Relaxed structures from a DFT study of CH2C(C)C(C)CH2O adsorbed on Ru(0001) precovered with 11.8 O per nm²

They can include metastable forms and reference structures, such as a clean host or a free molecule. Learned potentials proposed many of the starting structures, and made any amorphous part.

A slab (C6H4O13Ru64), relaxed in rev-vdW-DF2 with the first 32 atoms held:
87
Lattice="10.8425 0 0 -5.4212 9.3898 0 0 0 25" pbc="T T F"
Ru 0 1.565 6
Ru 2.711 1.565 6
Ru 5.421 1.565 6
Ru 8.132 1.565 6
Ru -1.355 3.912 6
Ru 1.355 3.912 6
Ru 4.066 3.912 6
Ru 6.777 3.912 6
Ru -2.711 6.26 6
Ru 0 6.26 6
Ru 2.711 6.26 6
Ru 5.421 6.26 6
Ru -4.066 8.607 6
Ru -1.355 8.607 6
Ru 1.355 8.607 6
Ru 4.066 8.607 6
Ru 1.355 0.783 8.138
Ru 4.066 0.783 8.138
Ru 6.777 0.783 8.138
Ru 9.487 0.783 8.138
Ru 0 3.13 8.138
Ru 2.711 3.13 8.138
Ru 5.421 3.13 8.138
Ru 8.132 3.13 8.138
Ru -1.355 5.477 8.138
Ru 1.355 5.477 8.138
Ru 4.066 5.477 8.138
Ru 6.777 5.477 8.138
Ru -2.711 7.825 8.138
Ru 0 7.825 8.138
Ru 2.711 7.825 8.138
Ru 5.421 7.825 8.138
Ru 0.005 6.239 10.248
Ru -4.076 8.62 10.244
Ru -1.373 8.637 10.24
Ru 0.019 1.579 10.263
Ru 2.715 1.575 10.266
Ru 5.429 1.572 10.283
Ru 8.106 1.585 10.256
Ru -1.359 3.922 10.262
Ru 1.36 3.925 10.259
Ru 4.066 3.915 10.271
Ru 6.77 3.914 10.265
Ru 2.71 6.244 10.259
Ru -2.713 6.265 10.275
Ru 5.413 6.264 10.255
Ru 1.366 8.642 10.275
Ru 4.061 8.593 10.283
Ru -0.02 7.833 12.336
Ru 9.474 0.735 12.398
Ru 5.41 7.848 12.408
Ru 2.692 7.883 12.426
Ru 1.337 0.776 12.495
Ru 4.078 0.775 12.473
Ru 0.003 3.145 12.487
Ru 2.709 3.136 12.489
Ru 5.438 3.122 12.504
Ru 8.149 3.166 12.518
Ru -1.341 5.497 12.483
Ru 1.354 5.511 12.469
Ru 4.081 5.51 12.456
Ru 6.765 5.496 12.487
Ru -2.721 7.84 12.485
Ru 6.794 0.69 12.6
O 2.745 6.333 13.643
C -0.028 1.555 13.684
O 2.719 1.561 13.703
O 5.409 1.56 13.731
C 8.175 1.597 13.687
O -1.331 3.949 13.728
O 1.368 3.943 13.702
O 4.07 3.943 13.676
O 6.764 3.937 13.72
O -2.715 6.273 13.687
O 0.038 6.345 13.664
O 5.378 6.342 13.686
O -4.133 8.599 13.707
O -1.29 8.6 13.664
O 1.828 8.703 14.159
C 8.903 0.91 14.672
C -0.561 1.343 15.016
C 2.732 9.117 15.197
H 3.385 8.27 15.467
H 7.538 0.007 16.074
C 0.076 1.317 16.196
H 1.136 1.563 16.253
H -0.442 1.036 17.114

A slab (C6H4O13Ru64), relaxed in rev-vdW-DF2 with the first 32 atoms held:
87
Lattice="10.8425 0 0 -5.4212 9.3898 0 0 0 25" pbc="T T F"
Ru 0 1.565 6
Ru 2.711 1.565 6
Ru 5.421 1.565 6
Ru 8.132 1.565 6
Ru -1.355 3.912 6
Ru 1.355 3.912 6
Ru 4.066 3.912 6
Ru 6.777 3.912 6
Ru -2.711 6.26 6
Ru 0 6.26 6
Ru 2.711 6.26 6
Ru 5.421 6.26 6
Ru -4.066 8.607 6
Ru -1.355 8.607 6
Ru 1.355 8.607 6
Ru 4.066 8.607 6
Ru 1.355 0.783 8.138
Ru 4.066 0.783 8.138
Ru 6.777 0.783 8.138
Ru 9.487 0.783 8.138
Ru 0 3.13 8.138
Ru 2.711 3.13 8.138
Ru 5.421 3.13 8.138
Ru 8.132 3.13 8.138
Ru -1.355 5.477 8.138
Ru 1.355 5.477 8.138
Ru 4.066 5.477 8.138
Ru 6.777 5.477 8.138
Ru -2.711 7.825 8.138
Ru 0 7.825 8.138
Ru 2.711 7.825 8.138
Ru 5.421 7.825 8.138
Ru 8.122 1.564 10.24
Ru -2.704 6.272 10.233
Ru 2.667 6.281 10.226
Ru 0.001 1.565 10.271
Ru 2.701 1.575 10.265
Ru 5.41 1.577 10.286
Ru -1.359 3.928 10.253
Ru 1.357 3.921 10.268
Ru 4.06 3.907 10.273
Ru 6.749 3.913 10.286
Ru -0.008 6.261 10.276
Ru 5.428 6.276 10.254
Ru -4.071 8.608 10.291
Ru -1.356 8.61 10.264
Ru 1.346 8.613 10.263
Ru 4.066 8.607 10.271
Ru 4.102 0.788 12.429
Ru 6.75 0.812 12.398
Ru 8.102 3.137 12.389
Ru 4.067 5.509 12.381
Ru 6.78 5.45 12.379
Ru 1.365 0.777 12.495
Ru 9.503 0.771 12.479
Ru -0.003 3.124 12.491
Ru 2.741 3.133 12.527
Ru 5.483 3.07 12.462
Ru -1.391 5.452 12.475
Ru 1.35 5.465 12.489
Ru -2.704 7.808 12.506
Ru 2.714 7.844 12.481
Ru 0.001 7.855 12.478
Ru 5.427 7.788 12.57
O 8.073 1.614 13.64
O 2.777 1.548 13.703
O 0.003 1.565 13.699
O -1.436 3.89 13.68
O 1.349 3.913 13.72
C 4.129 4.027 13.667
C 5.427 6.112 13.707
O -2.759 6.188 13.702
O -0.022 6.273 13.677
O 2.72 6.262 13.676
O -4.034 8.606 13.736
O -1.323 8.649 13.698
O 4.044 8.614 13.732
O 1.335 8.673 13.677
O 5.561 2.062 14.304
C 4.821 4.156 14.87
C 5.412 5.489 15.036
C 5.234 2.848 15.462
H 4.42 2.348 16.017
H 6.122 2.942 16.112
C 5.953 6.007 16.164
H 6.377 7.01 16.164
H 5.974 5.435 17.092
